Relaxed point defects in Hg2InAgSe4 (I-4)

Each is one defect in a periodic cell, named by the atoms that it adds and removes. Nearby atoms may have rearranged, and its site needn't be the most stable one. Unless it was free, the lattice is the bulk crystal's, which may come from another functional.

In in place of one Se atom (Ag6Hg12In7Se23, charge -1), relaxed in r2SCAN+rVV10:
48
Lattice="3.0403 -9.121 -6.1192 3.0403 9.121 -6.1192 9.121 -3.0403 6.1192" pbc="T T T"
Hg 6.213 -3.235 -9.275
Ag 9.159 0.009 -9.109
Hg 6.133 3.082 -9.007
Se 4.454 1.324 -7.965
Se 4.614 -4.753 -7.764
Se 7.543 -1.534 -7.746
In 5.91 -0.068 -6.259
In 6.116 -6.175 -6.188
Hg 3.232 2.803 -6.166
Hg 9.182 -2.88 -6.105
In 11.96 0.013 -6.113
Hg 8.821 3.305 -5.896
Se 7.669 -4.664 -4.752
Se 4.51 -1.72 -4.779
Se 4.66 -7.562 -4.553
In 7.282 1.598 -4.586
Se 4.858 4.37 -4.638
Se 13.709 -4.557 -4.49
Se 10.314 -1.151 -4.493
Ag 11.851 -2.967 -3.492
Ag 6.333 -2.928 -3.345
Hg 3.079 -0.247 -3.143
Hg 9.054 -6.153 -2.987
Ag 12.281 2.973 -2.996
Ag 6.057 3.282 -2.584
Hg 8.604 0.665 -2.471
Se 4.63 -4.257 -1.767
Se 10.728 -4.541 -1.653
Se 4.587 1.414 -1.582
Se 10.554 -10.53 -1.475
Se 7.479 -7.525 -1.452
Se 7.688 -1.721 -1.478
Se 1.511 -1.537 -1.418
Se 7.841 4.663 -1.421
Se 10.832 1.581 -1.315
Hg 12.032 -6.336 -0.13
In 9.32 -3.094 -0.013
In 3.138 -3.033 -0.046
Hg 6.146 -0.142 0.015
Hg 12.121 -12.03 0.071
In 9.237 3.058 0.091
Se 10.552 -7.74 1.516
Se 7.887 -4.593 1.522
Se 7.635 1.545 1.486
Se 4.528 -1.566 1.601
Se 10.694 -1.558 1.568
Hg 6.316 -3.063 2.899
Ag 9.03 -0.072 2.97

In in place of one Se atom (Ag6Hg12In7Se23, charge -3), loosely relaxed in r2SCAN+rVV10:
48
Lattice="3.0403 -9.121 -6.1192 3.0403 9.121 -6.1192 9.121 -3.0403 6.1192" pbc="T T T"
Hg 6.218 -0.115 -12.048
Hg 5.953 3.066 -9.06
Hg 6.119 -3.047 -9.028
Ag 8.977 -0.197 -9.049
Se 4.523 1.334 -7.713
Se 4.536 -4.725 -7.621
Se 7.337 -1.38 -7.429
Hg 9.158 1.223 -6.413
Hg 9.213 -2.823 -6.183
In 6.12 -6.118 -6.082
Hg 3.118 -3.022 -6.069
In 12.342 -0.198 -6.084
In 6.032 6.02 -6.133
In 6.161 0.571 -5.587
In 8.133 3.366 -5.059
Se 7.535 -4.493 -4.62
Se 4.661 -1.552 -4.557
Se 4.484 4.549 -4.602
Se 4.664 -7.568 -4.472
Se 13.613 -4.628 -4.528
Se 10.566 -1.252 -4.533
Ag 6.081 2.887 -3.259
Ag 12.02 -2.953 -3.235
Hg 8.092 0.83 -3.246
Hg 9.059 -5.9 -3.014
Hg 3.099 -0.09 -3.043
Ag 12.022 2.976 -3.013
Hg 9.167 6.029 -2.952
Ag 6.141 -2.982 -2.899
Se 8.232 -8.235 -2.083
Se 10.453 1.438 -1.64
Se 10.861 -10.769 -1.473
Se 4.557 -4.538 -1.495
Se 10.686 -4.484 -1.506
Se 1.495 -1.642 -1.53
Se 7.796 -1.515 -1.54
Se 4.607 1.531 -1.487
Se 7.532 4.48 -1.474
Hg 12.136 -0.007 -0.233
Hg 6.174 -0.164 0.05
In 9.189 3.006 -0.04
In 9.151 -3.023 0.051
Se 10.571 -7.598 1.511
Se 7.641 -4.554 1.49
Se 4.467 -1.624 1.542
Se 10.683 -1.54 1.548
Se 7.639 1.607 1.502
Ag 9.071 -0.021 2.948

In in place of one Se atom (Ag6Hg12In7Se23, charge +2, atomic moments summing to 0.6 μB), relaxed in r2SCAN+rVV10:
48
Lattice="3.0403 -9.121 -6.1192 3.0403 9.121 -6.1192 9.121 -3.0403 6.1192" pbc="T T T"
Hg 6.148 -0.022 -12.098
Hg 5.926 -3.212 -9.502
Hg 6.133 2.895 -9.197
Ag 9.163 0.045 -8.716
Se 7.455 -1.671 -7.862
Se 4.492 1.319 -7.823
Se 4.604 -4.628 -7.664
Hg 8.951 -3.284 -6.342
In 5.945 -0.175 -6.248
In 6.06 -6.153 -6.138
Hg 3.186 2.86 -6.138
In 8.609 0.746 -5.752
Se 10.363 -1.254 -4.823
Se 4.689 4.477 -4.681
Se 7.506 -4.605 -4.601
Se 13.495 -4.5 -4.584
Se 4.553 -1.542 -4.573
Se 4.756 -7.693 -4.494
Hg 9.263 -6.031 -3.262
Ag 11.814 -2.919 -3.264
Ag 6.011 -3.109 -3.105
Hg 2.943 -0.012 -3.104
Ag 5.857 3.387 -2.69
Hg 9.438 -0.266 -2.401
Se 10.62 -4.504 -1.555
Se 4.53 1.524 -1.587
Se 7.782 4.583 -1.595
Se 7.757 -7.479 -1.461
Se 4.502 -4.515 -1.523
Se 7.506 -1.678 -1.505
Se 1.522 -1.551 -1.483
Se 10.822 1.642 -1.478
Se 10.713 -10.612 -1.427
Hg 12.184 -6.092 -0.063
In 9.246 -9.052 -0.011
In 9.136 -3.071 0.022
In 3.068 -2.983 0.01
Hg 6.016 0.031 0.026
In 9.129 3.019 -0.027
Hg 6.027 -5.656 0.275
Se 10.576 -1.485 1.498
Se 7.726 1.443 1.485
Se 10.719 -7.638 1.558
Se 4.402 -1.402 1.596
Se 7.771 -4.432 1.747
Ag 9.291 -6.102 3.021
Hg 6.114 -2.752 2.992
Ag 9.137 -0.037 3.132

In in place of one Se atom (Ag6Hg12In7Se23, charge -2, atomic moments summing to 0.7 μB), relaxed in r2SCAN+rVV10:
48
Lattice="3.0403 -9.121 -6.1192 3.0403 9.121 -6.1192 9.121 -3.0403 6.1192" pbc="T T T"
Hg 6.17 -0.079 -12.064
Hg 6.059 -3.196 -9.146
Ag 9.054 -0.231 -9.148
Hg 6.029 3.023 -9.032
Se 4.531 -4.748 -7.604
Se 7.48 -1.605 -7.597
Se 4.604 1.316 -7.599
Hg 8.843 1.36 -6.718
In 6.152 -6.123 -6.087
In 5.994 6.092 -6.146
Hg 3.074 -3.093 -6.046
Hg 9.249 -2.868 -6
In 12.245 -0.131 -6.012
In 6.272 0.108 -5.819
In 8.203 3.457 -5.036
Se 4.534 4.464 -4.68
Se 7.52 -4.502 -4.572
Se 4.687 -7.582 -4.482
Se 13.606 -4.613 -4.505
Se 4.63 -1.614 -4.522
Se 10.493 -1.169 -4.425
Hg 7.837 0.763 -3.433
Ag 12.038 -2.879 -3.201
Hg 3.117 -0.01 -3.071
Ag 6.182 3.091 -3.131
Hg 9.164 -5.87 -3.046
Ag 12.02 2.939 -2.93
Hg 9.227 6.083 -2.919
Ag 6.166 -2.967 -2.837
Se 8.141 -8.09 -1.956
Se 10.338 1.394 -1.709
Se 1.481 -1.569 -1.55
Se 7.844 -1.488 -1.554
Se 10.735 -4.471 -1.479
Se 4.657 1.571 -1.521
Se 10.801 -10.666 -1.405
Se 4.547 -4.489 -1.444
Se 7.616 4.558 -1.394
Hg 12.054 -0.012 -0.28
In 9.144 -3.037 0.041
Hg 6.194 -0.147 0.006
In 9.213 2.98 -0.022
Se 7.673 -4.558 1.542
Se 4.535 -1.638 1.51
Se 10.652 -1.528 1.541
Se 7.641 1.589 1.515
Se 10.578 -7.625 1.606
Ag 9.058 -0.034 2.968

In in place of one Ag atom (Ag5Hg12In7Se24, charge +2), loosely relaxed in r2SCAN+rVV10:
48
Lattice="3.0403 -9.121 -6.1192 3.0403 9.121 -6.1192 9.121 -3.0403 6.1192" pbc="T T T"
Hg 5.979 -2.962 -9.037
Se 4.52 -4.651 -7.673
Se 7.59 -1.392 -7.663
Se 4.562 1.462 -7.698
Hg 3.051 -9.099 -6.124
In 6.083 -6.036 -6.145
Hg 8.996 -2.961 -6.056
In 6.026 0.026 -6.124
In 12.147 0.004 -6.113
Se 4.641 -7.582 -4.638
Se 7.579 -4.617 -4.59
Se 13.648 -4.593 -4.634
Se 4.65 -1.559 -4.607
Se 10.669 -1.515 -4.598
Se 7.575 1.515 -4.543
Se 4.606 4.58 -4.549
Hg 2.989 -0.103 -3.191
Ag 6.078 -9.081 -3.094
Hg 3.047 -6.095 -3.115
Ag 6.085 -3.113 -3.085
Ag 12.178 -3.061 -3.131
In 6.088 3.046 -3.066
Hg 9.11 -6.083 -2.952
Hg 9.221 -0.068 -2.906
Se 7.584 -1.628 -1.555
Se 4.563 1.548 -1.591
Se 7.592 4.523 -1.555
Se 10.576 -10.632 -1.511
Se 7.565 -7.669 -1.509
Se 4.543 -4.541 -1.548
Se 10.658 -4.476 -1.543
Se 1.564 -1.569 -1.499
Se 10.691 1.595 -1.508
Hg 12.131 -6.081 -0.013
Hg 6.152 -5.976 -0.025
In 9.129 -3.052 -0.001
In 3.103 -3.041 -0.019
Hg 12.139 -0.108 -0.024
Hg 6.202 -0.023 0.03
In 9.119 2.99 0.014
Se 10.59 -7.618 1.521
Se 4.5 -1.478 1.502
Se 7.705 -4.57 1.575
Se 10.555 -1.516 1.559
Se 7.635 1.552 1.567
Hg 6.11 -2.976 2.932
Ag 9.204 -6.082 3.084
Ag 9.037 -0.04 3.088

In in place of one Hg atom (Ag6Hg11In7Se24, charge +1), loosely relaxed in r2SCAN+rVV10:
48
Lattice="3.0403 -9.121 -6.1192 3.0403 9.121 -6.1192 9.121 -3.0403 6.1192" pbc="T T T"
Hg 6.077 -3.055 -9.164
In 6.083 3.034 -9.175
Se 4.55 -4.635 -7.658
Se 7.607 -1.477 -7.667
Se 4.601 1.508 -7.684
In 6.096 -6.038 -6.116
Hg 3.097 -2.997 -6.141
Hg 9.136 -3.045 -6.119
In 6.12 -0.01 -6.135
In 12.154 -0.038 -6.122
Hg 9.164 2.991 -6.087
In 6.046 6.093 -6.118
Se 4.577 -7.555 -4.56
Se 7.562 -4.564 -4.572
Se 13.626 -4.586 -4.573
Se 4.615 -1.469 -4.591
Se 10.684 -1.507 -4.575
Se 7.539 1.515 -4.587
Se 4.622 4.558 -4.582
Ag 6.093 -9.121 -3.073
Hg 9.149 -6.082 -3.062
Ag 6.05 -3.048 -3.088
Ag 12.164 -3.032 -3.069
Hg 3.029 0.029 -3.042
Hg 9.081 -0.017 -3.04
Ag 6.067 3.02 -3.041
Hg 9.106 6.067 -3.048
Se 4.513 -4.553 -1.559
Se 10.618 1.577 -1.564
Se 10.639 -10.584 -1.55
Se 7.635 -7.666 -1.539
Se 10.647 -4.506 -1.528
Se 1.513 -1.563 -1.537
Se 7.573 -1.604 -1.537
Se 4.535 1.573 -1.501
Se 7.601 4.493 -1.536
In 9.115 -3.044 -0.016
Hg 6.097 0.007 0.011
Hg 12.126 0.067 0.016
In 9.123 3.04 -0.009
Hg 12.103 6.056 -0.01
Se 7.655 -4.554 1.524
Se 4.508 -1.544 1.511
Se 10.604 -1.539 1.496
Se 7.667 1.527 1.527
Se 10.644 -7.651 1.552
Ag 9.135 -6.089 3.046
Ag 9.135 -0.02 3.022

Hg in place of one Ag atom (Ag15Hg33In16Se64, charge +1), relaxed in r2SCAN+rVV10:
128
Lattice="12.1613 12.1613 0 -12.1613 12.1613 0 0 12.1613 12.2383" pbc="T T T"
In 3.04 3.054 0.005
Hg -6.051 6.068 0.006
Hg 6.065 6.104 0.028
In -9.129 9.136 0
In -3.033 9.123 0.001
In 3.048 9.113 0.021
In 9.105 9.143 0.015
Hg 6.114 12.136 0.029
Hg -6.092 12.172 0.005
Hg 12.157 12.157 -0.001
In -3.048 15.231 0.004
In 3.045 15.194 0.015
In 9.118 15.203 0.009
Hg 0.062 12.108 0.05
Hg -0.061 18.3 0.055
Se -1.589 4.568 1.531
Se -4.506 7.618 1.533
Se 1.566 7.61 1.537
Se -7.66 10.633 1.537
Se -1.583 10.636 1.547
Se 4.497 10.637 1.543
Se -10.586 13.685 1.521
Se -4.504 13.7 1.525
Se 1.56 13.711 1.547
Se 7.651 13.698 1.538
Se -7.664 16.719 1.543
Se 4.499 16.718 1.536
Se -4.508 19.778 1.539
Se 1.576 19.779 1.54
Se -1.583 22.801 1.541
Se -1.575 16.703 1.553
Hg 0.014 3.049 3.003
Ag -3.04 6.083 3.063
Ag 3.037 6.079 3.059
Hg -6.065 9.125 3.061
Hg 0.015 9.122 3.066
Ag -9.121 12.157 3.055
Ag -3.046 12.162 3.069
Ag 3.04 12.162 3.064
Ag 9.122 12.163 3.06
Hg -6.064 15.214 3.057
Hg 0.014 15.207 3.122
Hg 6.091 15.203 3.064
Ag -3.041 18.237 3.064
Ag 3.046 18.239 3.07
Hg -6.072 21.286 3.062
Hg 0.005 21.291 3.063
Se -1.509 7.539 4.595
Se -4.577 10.699 4.604
Se 1.503 10.703 4.595
Se -7.59 13.624 4.576
Se -1.524 13.621 4.595
Se 4.562 13.628 4.581
Se -10.672 16.774 4.589
Se -4.576 16.782 4.6
Se 1.514 16.789 4.612
Se 7.585 16.781 4.6
Se -7.595 19.703 4.581
Se -1.515 19.705 4.58
Se 4.574 19.705 4.588
Se -4.579 22.864 4.592
Se 1.503 22.865 4.603
Se -1.501 25.799 4.572
Hg -3.019 9.128 6.118
Hg 3.073 9.141 6.091
In -6.073 12.179 6.13
In 0.002 12.168 6.125
In 6.062 12.158 6.111
Hg 9.084 15.143 6.082
Hg -3.03 15.208 6.12
Hg 3.047 15.184 6.122
Hg -9.049 15.265 6.067
In 6.074 18.241 6.135
In -12.144 18.255 6.128
In -6.071 18.262 6.118
In -0.011 18.251 6.126
Hg -3.058 21.255 6.093
Hg 3.038 21.255 6.115
In -0.025 24.324 6.119
Se -10.701 19.792 7.641
Se -1.467 22.782 7.635
Se 4.606 22.812 7.635
Se 1.539 25.798 7.634
Se -1.528 28.921 7.646
Se -1.475 10.665 7.651
Se -4.606 13.677 7.658
Se 1.456 13.68 7.657
Se -7.516 16.736 7.661
Se -1.47 16.733 7.652
Se 4.598 16.733 7.652
Se 1.464 19.745 7.658
Se -4.627 19.766 7.663
Se 7.547 19.76 7.65
Se -7.549 22.81 7.654
Se -4.657 25.841 7.655
Hg -9.061 18.315 9.106
Hg -3.087 24.262 9.101
Ag 0.014 9.159 9.172
Hg -3.027 12.165 9.196
Hg 3.052 12.167 9.164
Ag -6.037 15.198 9.188
Ag -0.001 15.2 9.185
Ag 6.055 15.207 9.187
Hg -3.029 18.247 9.168
Hg 3.054 18.244 9.196
Ag -6.082 21.285 9.194
Ag 0.002 21.252 9.179
Ag 6.081 21.284 9.17
Hg 0.027 27.35 9.184
Hg 9.077 18.295 9.257
Hg 3.131 24.266 9.274
Se -1.536 13.741 10.722
Se -4.541 16.674 10.709
Se 1.524 16.666 10.707
Se -7.611 19.816 10.734
Se -1.535 19.81 10.719
Se 4.55 19.827 10.715
Se 1.525 22.716 10.709
Se 7.599 22.746 10.702
Se -10.632 22.762 10.707
Se -4.56 22.754 10.721
Se -1.567 25.839 10.728
Se -7.627 25.899 10.717
Se 4.581 25.914 10.739
Se -4.588 28.833 10.722
Se 1.555 28.904 10.733
Se -1.532 32.024 10.714
Hg 0.017 18.235 12.237

Ag in place of one Hg atom (Ag17Hg31In16Se64, charge -1), relaxed in r2SCAN+rVV10:
128
Lattice="12.1613 12.1613 0 -12.1613 12.1613 0 0 12.1613 12.2383" pbc="T T T"
Hg -0.022 6.028 0.011
In 3.032 9.127 0.006
In -9.137 15.183 0.028
In -3.046 15.203 0.009
Hg 0.03 18.276 0.008
In -3.047 21.298 0.032
Se -4.51 7.608 1.526
Se 1.56 7.603 1.517
Se -7.675 10.633 1.522
Se -1.579 10.63 1.536
Se 4.498 10.641 1.531
Se -10.595 13.63 1.467
Se -4.52 13.684 1.524
Se 1.563 13.693 1.528
Se 7.66 13.69 1.515
Se -7.666 16.72 1.533
Se -1.578 16.724 1.524
Se 4.493 16.716 1.53
Se -4.524 19.76 1.532
Se -1.597 22.847 1.483
Se -1.595 4.537 1.555
Se 1.582 19.78 1.557
Hg -6.073 9.14 3.032
Ag -9.134 12.168 3.049
Hg -12.056 15.165 2.973
Hg 6.109 15.203 3.032
Hg -0.069 21.342 2.963
Ag 3.04 6.083 3.064
Hg 0.027 9.121 3.062
Ag -3.04 12.159 3.063
Ag 3.039 12.161 3.068
Hg -6.078 15.207 3.052
Hg 0.005 15.217 3.058
Ag -3.037 18.241 3.066
Ag 3.049 18.232 3.08
Ag 9.123 18.243 3.069
Hg -6.063 21.293 3.055
Ag -3.025 24.319 3.061
Se -1.515 7.556 4.59
Se -4.579 10.692 4.597
Se 1.503 10.699 4.609
Se -7.598 13.621 4.581
Se -1.512 13.628 4.59
Se 4.574 13.636 4.578
Se -10.671 16.781 4.588
Se -4.58 16.774 4.599
Se 1.509 16.764 4.612
Se 7.584 16.772 4.598
Se -7.596 19.715 4.586
Se -1.498 19.712 4.571
Se 4.576 19.719 4.583
Se 1.479 22.845 4.566
Se -4.577 22.866 4.597
Se -1.483 25.804 4.553
Hg -3.019 9.134 6.138
In -0.007 12.167 6.142
In 6.071 12.167 6.123
Hg -9.122 15.204 6.094
Hg -3.047 15.186 6.132
Hg 3.034 15.155 6.144
In -6.089 18.246 6.122
In -0.005 18.249 6.118
In 6.076 18.246 6.122
In 12.156 18.246 6.123
Hg -9.107 21.277 6.137
Hg -3.032 21.263 6.094
Hg 3.017 21.287 6.089
In -0.005 24.324 6.102
In 6.075 24.325 6.123
Hg -3.005 27.338 6.091
Se -7.564 16.734 7.645
Se -1.473 16.735 7.644
Se 4.599 16.736 7.646
Se -4.621 19.757 7.649
Se -1.476 22.813 7.636
Se 4.597 22.806 7.638
Se -4.612 25.84 7.642
Se 1.457 25.834 7.641
Se -1.477 28.895 7.648
Se -1.491 10.678 7.675
Se 1.472 13.645 7.686
Se -4.625 13.662 7.661
Se -10.713 19.761 7.657
Se 1.461 19.755 7.654
Se 7.547 19.751 7.654
Se -7.557 22.827 7.657
Ag 0.002 9.136 9.185
Ag -6.083 15.201 9.174
Ag 0.002 15.201 9.177
Ag 6.087 15.204 9.169
Hg -3.031 18.244 9.182
Hg 3.048 18.245 9.196
Hg -9.113 18.257 9.18
Ag -6.079 21.285 9.175
Ag -0.002 21.284 9.177
Ag 6.084 21.284 9.172
Hg -3.035 24.319 9.173
Hg 3.063 24.342 9.17
Ag 0.002 27.357 9.175
Hg -3.014 30.417 9.197
Hg -2.975 12.255 9.259
Hg -9.156 24.232 9.271
Se -4.567 16.676 10.7
Se 1.531 16.664 10.712
Se -7.614 19.822 10.714
Se -1.531 19.817 10.72
Se 4.548 19.828 10.718
Se 7.627 22.741 10.681
Se -4.562 22.755 10.712
Se 1.531 22.754 10.698
Se -7.631 25.914 10.689
Se -1.54 25.897 10.715
Se 4.553 25.895 10.726
Se -4.553 28.826 10.704
Se 1.519 28.832 10.704
Se -1.537 31.992 10.73
Se -1.479 13.758 10.761
Se -10.695 22.745 10.761
In -3.032 15.202 12.209
Hg -6.083 18.239 12.229
In -9.151 21.292 12.217
In -3.046 21.287 12.237
Hg -6.121 24.338 12.217
Hg 0.004 24.312 12.233
Hg 6.124 24.289 12.223
Ag 12.153 24.314 12.23
In 3.032 27.366 12.235
Hg -6.081 30.391 12.237
